Relaxed structures from a DFT study of interstitial Si at the Si core of the Frank partial of vacancy type in SiC (P63mc)

They can include metastable forms and reference structures, such as a clean host or a free molecule. Learned potentials proposed many of the starting structures, and made any amorphous part.

The defect in the perfect supercell (C384Si385, charge +1, net moment 1 μB), relaxed in r2SCAN:
769
Lattice="15.992 -20.1532 0 15.992 20.1532 0 0 0 12.3107" pbc="T T T"
C 17.775 -15.721 -0.001
C 15.994 -13.216 -0.001
C 21.324 -13.225 0
Si 19.549 -12.588 -0.001
C 8.884 -10.698 -0.001
C 19.547 -10.697 -0.001
Si 10.66 -10.073 -0.001
Si 15.992 -10.07 -0.001
Si 21.324 -10.075 0
C 10.661 -8.186 0
C 15.992 -8.185 -0.001
C 21.323 -8.188 0
Si 7.109 -7.559 0
Si 12.438 -7.555 -0.001
Si 17.769 -7.555 -0.001
Si 23.099 -7.56 0
C 7.108 -5.664 0.001
C 12.438 -5.661 0
C 17.769 -5.662 -0.001
C 23.099 -5.665 0
Si 5.333 -5.044 0.002
Si 10.662 -5.039 0
Si 15.992 -5.038 -0.001
Si 21.322 -5.04 -0.001
C 5.328 -3.151 0.003
C 10.662 -3.151 0.001
C 15.992 -3.15 -0.001
Si 3.551 -2.53 0.007
Si 8.886 -2.521 0.002
Si 14.216 -2.52 0
C 3.537 -0.625 0.01
C 8.885 -0.626 0.003
C 14.216 -0.626 0
Si 5.334 0 0.006
Si 10.664 -0.003 0.001
Si 15.992 -0.003 -0.001
C 5.331 1.888 0.002
C 10.662 1.885 0.001
C 15.992 1.885 -0.001
Si 7.113 2.519 0.001
Si 12.44 2.515 0
C 7.109 4.413 0.001
C 12.438 4.409 0
Si 5.336 5.043 0
Si 10.663 5.033 0.001
Si 15.992 5.031 -0.001
C 10.661 6.921 0.001
C 15.992 6.919 0
Si 14.216 7.548 0.001
Si 8.885 7.554 0.001
Si 19.546 7.551 -0.001
C 8.883 9.447 0
C 14.215 9.442 0.001
C 19.547 9.445 -0.001
Si 10.66 10.067 0.001
Si 15.993 10.062 0.001
Si 21.323 10.071 -0.001
C 10.659 11.955 0.001
C 15.994 11.951 0.001
C 21.324 11.96 0
Si 12.436 12.576 -0.001
Si 17.776 12.574 0.002
C 17.781 14.466 0.002
Si 14.23 17.512 0.009
Si 29.002 0.24 1.161
Si 15.111 -17.606 1.547
C 15.11 -15.726 1.538
Si 13.321 -15.103 1.532
Si 18.666 -15.099 1.54
C 13.327 -13.219 1.536
C 18.66 -13.218 1.539
Si 11.547 -12.588 1.536
Si 16.883 -12.585 1.538
C 11.55 -10.696 1.537
C 16.881 -10.695 1.538
C 22.211 -10.701 1.539
Si 7.995 -10.076 1.538
Si 13.326 -10.071 1.538
Si 18.659 -10.072 1.538
C 7.996 -8.188 1.539
C 13.327 -8.185 1.538
C 18.658 -8.186 1.538
C 23.987 -8.192 1.539
Si 9.773 -7.556 1.539
Si 15.104 -7.554 1.538
Si 20.435 -7.556 1.538
Si 25.764 -7.566 1.54
C 9.773 -5.662 1.539
C 15.104 -5.661 1.538
C 20.434 -5.663 1.538
C 25.765 -5.669 1.54
Si 7.997 -5.041 1.54
Si 13.327 -5.038 1.538
Si 18.657 -5.038 1.538
Si 23.986 -5.042 1.538
C 2.66 -3.161 1.543
C 7.996 -3.151 1.54
C 13.327 -3.15 1.539
C 18.657 -3.151 1.538
C 23.986 -3.152 1.537
Si 27.516 -2.554 1.542
Si 6.221 -2.524 1.541
Si 11.551 -2.52 1.539
Si 16.88 -2.52 1.538
Si 22.208 -2.521 1.537
C 27.468 -0.656 1.533
C 0.841 -0.602 1.55
C 6.218 -0.626 1.542
C 11.55 -0.626 1.54
C 16.88 -0.626 1.538
C 22.208 -0.626 1.536
Si 2.687 0.03 1.548
Si 8 -0.002 1.541
Si 13.328 -0.003 1.539
Si 18.656 -0.003 1.537
Si 23.982 -0.001 1.533
C 2.666 1.905 1.542
C 7.997 1.886 1.54
C 13.327 1.885 1.539
C 18.657 1.885 1.537
C 23.985 1.888 1.535
C 29.318 1.985 1.538
Si 4.456 2.53 1.541
Si 9.776 2.517 1.54
Si 15.104 2.515 1.538
Si 20.433 2.517 1.536
Si 25.754 2.529 1.532
C 4.446 4.42 1.54
C 9.773 4.41 1.539
C 15.104 4.409 1.538
C 20.435 4.411 1.536
C 25.765 4.421 1.535
Si 7.999 5.037 1.54
Si 13.327 5.032 1.539
Si 18.657 5.033 1.538
Si 23.985 5.04 1.536
C 7.996 6.924 1.539
C 13.327 6.919 1.539
C 18.658 6.921 1.538
C 23.987 6.928 1.537
Si 11.55 7.55 1.54
Si 16.881 7.548 1.539
Si 6.222 7.559 1.539
Si 22.21 7.556 1.538
C 11.549 9.444 1.54
C 16.882 9.442 1.54
C 22.211 9.45 1.538
Si 7.996 10.073 1.539
Si 13.326 10.062 1.54
Si 18.66 10.062 1.539
C 18.662 11.948 1.54
C 13.325 11.951 1.541
Si 15.104 12.574 1.541
Si 20.437 12.586 1.54
C 15.105 14.472 1.543
C 20.439 14.483 1.541
Si 13.309 15.066 1.546
Si 18.663 15.094 1.542
Si 16.844 17.547 1.543
C 29.267 -3.205 1.557
Si 30.975 -1.095 1.579
C 16.007 -18.224 3.098
Si 17.796 -17.603 3.09
C 17.775 -15.723 3.08
Si 15.996 -15.098 3.08
C 10.66 -13.22 3.075
C 15.994 -13.217 3.077
C 21.324 -13.225 3.078
Si 14.215 -12.586 3.076
Si 19.55 -12.588 3.079
C 8.884 -10.699 3.076
C 14.216 -10.695 3.076
C 19.547 -10.697 3.078
Si 10.661 -10.074 3.076
Si 15.992 -10.071 3.077
Si 21.324 -10.076 3.078
C 10.662 -8.187 3.077
C 15.992 -8.185 3.077
C 21.323 -8.188 3.078
Si 7.109 -7.56 3.078
Si 12.438 -7.555 3.077
Si 17.769 -7.555 3.077
Si 23.099 -7.56 3.078
C 7.109 -5.664 3.079
C 12.438 -5.662 3.077
C 17.769 -5.662 3.077
C 23.099 -5.665 3.077
Si 26.649 -5.053 3.083
Si 5.334 -5.044 3.08
Si 10.662 -5.039 3.078
Si 15.992 -5.038 3.077
Si 21.322 -5.04 3.077
C 5.33 -3.152 3.08
C 10.662 -3.151 3.078
C 15.992 -3.151 3.077
C 21.322 -3.151 3.076
C 26.642 -3.161 3.086
Si 3.553 -2.53 3.08
Si 8.887 -2.521 3.079
Si 14.216 -2.52 3.077
Si 19.544 -2.52 3.076
Si 24.868 -2.524 3.08
C 3.543 -0.625 3.08
C 8.885 -0.626 3.079
C 14.215 -0.626 3.078
C 19.545 -0.626 3.076
C 24.87 -0.626 3.076
Si 5.337 0 3.079
Si 10.664 -0.003 3.078
Si 15.992 -0.003 3.077
Si 21.32 -0.002 3.075
Si 26.637 0 3.085
C 5.332 1.889 3.08
C 10.662 1.885 3.078
C 15.992 1.885 3.077
C 21.321 1.886 3.075
C 26.655 1.89 3.07
Si 7.114 2.519 3.079
Si 12.44 2.515 3.078
Si 17.768 2.515 3.076
Si 23.095 2.519 3.074
Si 28.42 2.548 3.091
C 7.109 4.413 3.079
C 12.438 4.409 3.078
C 17.769 4.409 3.076
C 23.099 4.413 3.074
C 28.428 4.431 3.078
Si 5.337 5.043 3.08
Si 10.663 5.033 3.078
Si 15.992 5.031 3.077
Si 21.321 5.035 3.075
Si 26.647 5.049 3.075
C 10.661 6.921 3.078
C 15.992 6.919 3.078
C 21.323 6.923 3.076
Si 14.216 7.548 3.078
Si 8.885 7.554 3.078
Si 19.546 7.551 3.078
Si 24.874 7.561 3.075
C 8.883 9.447 3.078
C 14.216 9.442 3.079
C 19.548 9.444 3.079
Si 10.66 10.066 3.079
Si 15.993 10.062 3.079
Si 21.323 10.071 3.078
C 10.658 11.954 3.079
C 15.995 11.951 3.081
C 21.325 11.96 3.079
Si 12.435 12.573 3.084
Si 17.777 12.572 3.08
C 12.433 14.466 3.091
C 17.783 14.463 3.082
Si 16.007 15.058 3.096
C 16.028 16.929 3.133
Si 14.234 17.513 3.122
C 30.311 -0.656 3.193
Si 0.093 0.104 3.266
Si 15.097 -17.602 4.638
C 15.103 -15.722 4.62
Si 13.323 -15.098 4.617
Si 18.665 -15.103 4.622
C 13.327 -13.216 4.615
C 18.66 -13.22 4.618
Si 11.548 -12.588 4.614
Si 16.883 -12.586 4.617
C 11.55 -10.696 4.615
C 16.881 -10.696 4.616
C 22.211 -10.702 4.617
Si 7.996 -10.077 4.616
Si 13.326 -10.071 4.615
Si 18.659 -10.072 4.617
C 7.997 -8.189 4.617
C 13.327 -8.185 4.616
C 18.657 -8.186 4.616
C 23.987 -8.192 4.617
Si 9.774 -7.557 4.616
Si 15.104 -7.554 4.616
Si 20.434 -7.557 4.616
Si 25.763 -7.566 4.619
C 9.774 -5.663 4.617
C 15.104 -5.661 4.616
C 20.434 -5.663 4.616
C 25.762 -5.671 4.62
Si 7.998 -5.041 4.618
Si 13.327 -5.038 4.616
Si 18.657 -5.038 4.616
Si 23.985 -5.043 4.617
C 2.682 -3.158 4.627
C 7.997 -3.152 4.618
C 13.327 -3.151 4.616
C 18.657 -3.151 4.615
C 23.983 -3.154 4.617
C 29.308 -3.185 4.648
Si 6.223 -2.523 4.619
Si 11.551 -2.52 4.617
Si 16.88 -2.52 4.616
Si 22.207 -2.521 4.616
Si 27.539 -2.533 4.619
C 6.219 -0.626 4.617
C 11.55 -0.626 4.617
C 16.88 -0.626 4.616
C 22.209 -0.626 4.615
C 27.555 -0.63 4.604
Si 2.711 0.005 4.647
Si 8 -0.002 4.617
Si 13.328 -0.003 4.616
Si 18.656 -0.003 4.615
Si 23.981 -0.001 4.614
Si 29.314 0.019 4.634
C 2.677 1.893 4.624
C 7.998 1.886 4.618
C 13.327 1.885 4.616
C 18.657 1.885 4.615
C 23.987 1.887 4.612
C 29.321 1.9 4.613
Si 4.456 2.526 4.623
Si 9.777 2.517 4.617
Si 15.104 2.515 4.616
Si 20.432 2.517 4.614
Si 25.759 2.523 4.612
C 4.446 4.418 4.619
C 9.774 4.41 4.617
C 15.104 4.409 4.616
C 20.434 4.411 4.614
C 25.764 4.416 4.612
Si 7.999 5.037 4.618
Si 13.327 5.032 4.617
Si 18.657 5.032 4.615
Si 23.985 5.039 4.613
C 7.996 6.924 4.617
C 13.327 6.919 4.617
C 18.658 6.921 4.616
C 23.988 6.926 4.614
Si 11.55 7.55 4.617
Si 16.881 7.549 4.617
Si 6.222 7.559 4.617
Si 22.21 7.555 4.615
C 11.549 9.443 4.618
C 16.882 9.443 4.618
C 22.212 9.45 4.617
Si 7.996 10.072 4.617
Si 13.326 10.061 4.619
Si 18.659 10.065 4.619
C 13.325 11.947 4.622
C 18.661 11.953 4.621
Si 15.102 12.572 4.623
Si 20.438 12.588 4.618
C 15.1 14.464 4.628
C 20.44 14.484 4.62
Si 13.32 15.079 4.633
Si 18.665 15.1 4.621
Si 16.902 17.602 4.643
C 0.951 -0.637 4.685
C 24.88 -0.627 6.149
Si 26.654 -0.001 6.15
C 26.653 1.888 6.149
C 15.996 -18.261 6.159
Si 17.776 -17.625 6.162
C 17.771 -15.734 6.156
Si 15.995 -15.101 6.159
C 10.661 -13.223 6.152
C 15.994 -13.218 6.155
C 21.324 -13.225 6.156
Si 14.216 -12.585 6.154
Si 19.55 -12.59 6.156
C 8.885 -10.7 6.154
C 14.216 -10.694 6.154
C 19.547 -10.698 6.155
Si 10.661 -10.074 6.154
Si 15.993 -10.07 6.154
Si 21.324 -10.076 6.155
C 10.662 -8.187 6.155
C 15.992 -8.185 6.155
C 21.322 -8.189 6.155
Si 7.11 -7.56 6.156
Si 12.438 -7.555 6.155
Si 17.769 -7.554 6.155
Si 23.098 -7.56 6.156
C 7.111 -5.665 6.157
C 12.439 -5.662 6.155
C 17.769 -5.662 6.154
C 23.097 -5.666 6.155
Si 5.336 -5.045 6.158
Si 10.663 -5.039 6.155
Si 15.992 -5.038 6.155
Si 21.32 -5.04 6.155
Si 26.649 -5.048 6.158
C 5.34 -3.154 6.16
C 10.663 -3.151 6.156
C 15.992 -3.151 6.154
C 21.32 -3.152 6.154
C 26.651 -3.156 6.156
Si 3.57 -2.526 6.164
Si 8.888 -2.521 6.156
Si 14.215 -2.52 6.155
Si 19.543 -2.52 6.154
Si 24.873 -2.523 6.154
C 3.579 -0.627 6.173
C 8.886 -0.626 6.156
C 14.215 -0.626 6.155
C 19.544 -0.626 6.154
C 30.212 -0.626 6.159
Si 0.005 0.002 6.188
Si 5.35 0 6.165
Si 10.664 -0.003 6.155
Si 15.991 -0.003 6.154
Si 21.319 -0.002 6.152
C 5.338 1.888 6.159
C 10.663 1.885 6.156
C 15.992 1.885 6.154
C 21.322 1.886 6.152
Si 7.116 2.52 6.158
Si 12.44 2.515 6.155
Si 17.768 2.515 6.154
Si 23.096 2.519 6.151
Si 28.424 2.528 6.154
C 7.11 4.413 6.157
C 12.439 4.409 6.155
C 17.769 4.409 6.154
C 23.099 4.413 6.152
C 28.43 4.42 6.152
Si 5.337 5.042 6.158
Si 10.663 5.033 6.156
Si 15.992 5.031 6.155
Si 21.321 5.035 6.153
Si 26.65 5.043 6.152
C 10.661 6.921 6.156
C 15.992 6.919 6.156
C 21.323 6.923 6.154
Si 14.216 7.548 6.156
Si 8.886 7.554 6.156
Si 19.546 7.551 6.155
Si 24.875 7.559 6.153
C 8.884 9.448 6.156
C 14.216 9.441 6.157
C 19.548 9.446 6.157
Si 10.661 10.067 6.156
Si 15.994 10.063 6.158
Si 21.324 10.071 6.156
C 10.659 11.955 6.157
C 15.994 11.952 6.16
C 21.325 11.961 6.157
Si 12.435 12.578 6.161
Si 17.771 12.584 6.157
C 12.433 14.473 6.167
C 17.77 14.483 6.158
Si 15.992 15.099 6.161
C 15.993 16.996 6.168
Si 14.215 17.623 6.168
Si 15.101 -17.623 7.694
C 15.104 -15.731 7.694
Si 13.325 -15.102 7.689
Si 18.663 -15.108 7.695
C 13.328 -13.218 7.691
C 18.659 -13.222 7.694
Si 11.548 -12.589 7.691
Si 16.884 -12.586 7.693
C 11.55 -10.697 7.692
C 16.882 -10.695 7.693
C 22.211 -10.702 7.694
Si 7.996 -10.077 7.693
Si 13.327 -10.071 7.692
Si 18.659 -10.072 7.694
C 7.997 -8.189 7.694
C 13.327 -8.185 7.693
C 18.657 -8.186 7.694
C 23.987 -8.192 7.694
Si 9.774 -7.557 7.694
Si 15.104 -7.554 7.693
Si 20.434 -7.557 7.694
Si 25.763 -7.565 7.695
C 9.775 -5.663 7.694
C 15.104 -5.661 7.694
C 20.433 -5.663 7.693
C 25.761 -5.67 7.695
Si 8 -5.041 7.695
Si 13.327 -5.038 7.694
Si 18.656 -5.039 7.693
Si 23.985 -5.043 7.694
C 2.67 -3.153 7.698
C 8.002 -3.152 7.696
C 13.327 -3.15 7.694
C 18.656 -3.151 7.693
C 23.985 -3.153 7.692
C 29.317 -3.156 7.703
Si 6.23 -2.523 7.697
Si 11.551 -2.52 7.695
Si 16.879 -2.52 7.693
Si 22.208 -2.521 7.692
Si 27.538 -2.527 7.694
C 0.897 -0.628 7.705
C 6.232 -0.627 7.7
C 11.55 -0.626 7.695
C 16.879 -0.626 7.693
C 22.21 -0.626 7.69
C 27.542 -0.627 7.687
Si 2.678 0.001 7.7
Si 8.007 -0.002 7.697
Si 13.328 -0.003 7.694
Si 18.655 -0.003 7.692
Si 23.985 -0.002 7.688
Si 29.313 0.002 7.694
C 2.671 1.889 7.697
C 8 1.887 7.696
C 13.327 1.885 7.694
C 18.656 1.885 7.692
C 23.986 1.887 7.688
C 29.318 1.892 7.687
Si 4.451 2.523 7.696
Si 9.778 2.517 7.695
Si 15.104 2.515 7.694
Si 20.431 2.517 7.691
Si 25.759 2.522 7.687
C 4.444 4.415 7.695
C 9.774 4.411 7.695
C 15.104 4.409 7.694
C 20.434 4.411 7.691
C 25.763 4.416 7.689
Si 8 5.037 7.695
Si 13.327 5.032 7.694
Si 18.656 5.033 7.693
Si 23.984 5.039 7.69
C 7.997 6.924 7.695
C 13.327 6.919 7.695
C 18.658 6.92 7.694
C 23.988 6.927 7.692
Si 16.881 7.549 7.694
Si 6.222 7.559 7.695
Si 11.551 7.55 7.695
Si 22.21 7.555 7.693
C 11.55 9.445 7.695
C 16.883 9.443 7.695
C 22.212 9.45 7.694
Si 7.996 10.073 7.695
Si 13.328 10.063 7.696
Si 18.659 10.068 7.695
C 13.328 11.952 7.697
C 18.659 11.959 7.696
Si 15.103 12.582 7.697
Si 20.436 12.59 7.695
C 15.102 14.481 7.698
C 20.436 14.487 7.696
Si 13.324 15.102 7.699
Si 18.66 15.107 7.697
Si 16.884 17.625 7.7
Si 15.987 -20.147 9.215
C 15.996 -18.259 9.231
Si 17.776 -17.625 9.23
C 17.77 -15.733 9.233
Si 15.995 -15.099 9.228
C 10.66 -13.22 9.229
C 15.994 -13.217 9.23
C 21.324 -13.226 9.233
Si 14.216 -12.584 9.229
Si 19.549 -12.589 9.232
C 8.884 -10.699 9.232
C 14.216 -10.694 9.231
C 19.547 -10.698 9.232
Si 10.661 -10.073 9.231
Si 15.993 -10.07 9.232
Si 21.324 -10.076 9.233
C 10.662 -8.186 9.232
C 15.992 -8.185 9.232
C 21.322 -8.189 9.233
Si 7.109 -7.56 9.233
Si 12.438 -7.555 9.232
Si 17.769 -7.554 9.232
Si 23.099 -7.56 9.233
C 7.11 -5.665 9.233
C 12.439 -5.662 9.233
C 17.769 -5.662 9.232
C 23.098 -5.665 9.232
Si 5.335 -5.044 9.234
Si 10.663 -5.039 9.233
Si 15.992 -5.038 9.232
Si 21.321 -5.04 9.232
Si 26.649 -5.049 9.232
C 5.338 -3.153 9.234
C 10.663 -3.151 9.234
C 15.992 -3.15 9.232
C 21.32 -3.152 9.23
C 26.65 -3.159 9.23
Si 3.567 -2.526 9.234
Si 8.888 -2.521 9.235
Si 14.215 -2.52 9.233
Si 19.543 -2.52 9.231
Si 24.872 -2.524 9.23
C 3.569 -0.627 9.232
C 8.887 -0.626 9.237
C 14.215 -0.626 9.233
C 19.543 -0.626 9.23
C 24.873 -0.626 9.227
C 30.203 -0.619 9.241
Si 5.346 0 9.234
Si 10.665 -0.003 9.235
Si 15.992 -0.003 9.232
Si 21.317 -0.002 9.227
Si 26.643 -0.001 9.218
C 5.336 1.888 9.234
C 10.663 1.885 9.234
C 15.992 1.885 9.232
C 21.32 1.886 9.228
C 26.651 1.891 9.226
Si 7.115 2.52 9.234
Si 12.44 2.515 9.233
Si 17.768 2.515 9.231
Si 23.093 2.519 9.226
Si 28.422 2.541 9.213
C 7.11 4.413 9.234
C 12.439 4.409 9.233
C 17.769 4.409 9.232
C 23.098 4.414 9.228
C 28.426 4.429 9.224
Si 5.336 5.041 9.233
Si 10.663 5.034 9.234
Si 15.992 5.031 9.232
Si 21.32 5.036 9.23
Si 26.647 5.048 9.226
C 10.661 6.921 9.234
C 15.993 6.919 9.233
C 21.323 6.924 9.231
Si 14.216 7.548 9.233
Si 8.886 7.554 9.234
Si 19.546 7.552 9.232
Si 24.874 7.561 9.231
C 8.884 9.448 9.233
C 14.216 9.442 9.234
C 19.547 9.446 9.232
Si 10.661 10.068 9.234
Si 15.994 10.063 9.233
Si 21.323 10.072 9.232
C 10.659 11.957 9.233
C 15.994 11.953 9.233
C 21.325 11.961 9.233
Si 12.436 12.58 9.233
Si 17.77 12.585 9.234
C 12.434 14.476 9.232
C 17.769 14.485 9.236
Si 15.991 15.101 9.234
C 15.99 16.998 9.23
Si 14.212 17.629 9.238
Si 15.096 -17.593 10.743
C 0.92 -0.636 10.734
Si 29.271 0.054 10.746
C 29.322 1.927 10.748
C 15.103 -15.716 10.768
Si 13.32 -15.094 10.763
Si 18.665 -15.102 10.768
C 13.327 -13.213 10.767
C 18.659 -13.22 10.771
Si 11.547 -12.586 10.768
Si 16.883 -12.585 10.77
C 11.55 -10.695 10.77
C 16.881 -10.695 10.771
C 22.211 -10.701 10.772
Si 7.995 -10.076 10.771
Si 13.326 -10.071 10.77
Si 18.659 -10.072 10.771
C 7.997 -8.188 10.772
C 13.327 -8.185 10.771
C 18.658 -8.186 10.771
C 23.987 -8.192 10.772
Si 9.773 -7.556 10.771
Si 15.104 -7.554 10.771
Si 20.434 -7.557 10.771
Si 25.763 -7.565 10.772
C 9.774 -5.662 10.772
C 15.104 -5.661 10.771
C 20.434 -5.663 10.771
C 25.762 -5.67 10.771
Si 7.998 -5.041 10.773
Si 13.327 -5.038 10.772
Si 18.657 -5.038 10.771
Si 23.985 -5.043 10.77
C 2.677 -3.155 10.77
C 7.997 -3.151 10.774
C 13.327 -3.151 10.772
C 18.657 -3.151 10.771
C 23.983 -3.154 10.767
C 29.312 -3.171 10.769
Si 6.222 -2.523 10.775
Si 11.552 -2.52 10.773
Si 16.88 -2.52 10.771
Si 22.206 -2.521 10.768
Si 27.535 -2.533 10.768
C 6.217 -0.626 10.778
C 11.551 -0.626 10.774
C 16.88 -0.626 10.771
C 22.203 -0.626 10.765
C 27.533 -0.636 10.756
Si 2.696 0.005 10.759
Si 7.999 -0.002 10.776
Si 13.328 -0.003 10.772
Si 18.656 -0.003 10.77
Si 23.974 -0.001 10.761
C 2.671 1.893 10.771
C 7.997 1.886 10.774
C 13.327 1.885 10.772
C 18.657 1.885 10.77
C 23.981 1.888 10.763
Si 4.454 2.525 10.771
Si 9.776 2.517 10.773
Si 15.104 2.515 10.771
Si 20.432 2.517 10.768
Si 25.75 2.529 10.761
C 4.445 4.417 10.772
C 9.773 4.41 10.773
C 15.104 4.409 10.771
C 20.434 4.411 10.769
C 25.762 4.421 10.764
Si 7.999 5.037 10.772
Si 13.327 5.032 10.772
Si 18.657 5.033 10.77
Si 23.983 5.041 10.767
C 7.996 6.924 10.772
C 13.327 6.92 10.772
C 18.658 6.921 10.771
C 23.987 6.928 10.769
Si 11.55 7.55 10.772
Si 16.881 7.549 10.772
Si 6.222 7.559 10.772
Si 22.209 7.556 10.77
C 11.549 9.444 10.773
C 16.882 9.443 10.772
C 22.212 9.45 10.771
Si 7.996 10.073 10.772
Si 13.326 10.061 10.772
Si 18.659 10.066 10.771
C 13.325 11.948 10.772
C 18.66 11.955 10.771
Si 15.102 12.573 10.77
Si 20.437 12.588 10.772
C 15.099 14.466 10.767
C 20.438 14.486 10.772
Si 13.321 15.086 10.768
Si 18.663 15.101 10.773
Si 16.895 17.601 10.757
Si 0.094 0.115 12.168
C 16.001 -18.216 12.297
Si 17.795 -17.599 12.305
Si 15.996 -15.096 12.308
C 10.658 -13.217 12.307
Si 14.214 -12.585 12.308
C 14.216 -10.694 12.309
Si 26.649 -5.051 12.309
C 21.322 -3.151 12.309
C 26.643 -3.158 12.304
Si 19.544 -2.52 12.309
Si 24.866 -2.521 12.304
C 19.544 -0.626 12.309
C 24.858 -0.625 12.296
C 30.251 -0.615 12.254
Si 21.319 -0.002 12.307
Si 26.626 0.011 12.279
C 21.321 1.886 12.307
C 26.634 1.903 12.3
Si 17.769 2.515 12.309
Si 23.096 2.519 12.306
Si 28.407 2.548 12.277
C 17.769 4.409 12.309
C 23.1 4.413 12.307
C 28.423 4.439 12.297
Si 21.321 5.035 12.308
Si 26.645 5.052 12.303
C 21.323 6.923 12.309
Si 24.873 7.562 12.308
C 12.434 14.469 12.307
Si 16.003 15.06 12.299
C 16.022 16.937 12.266
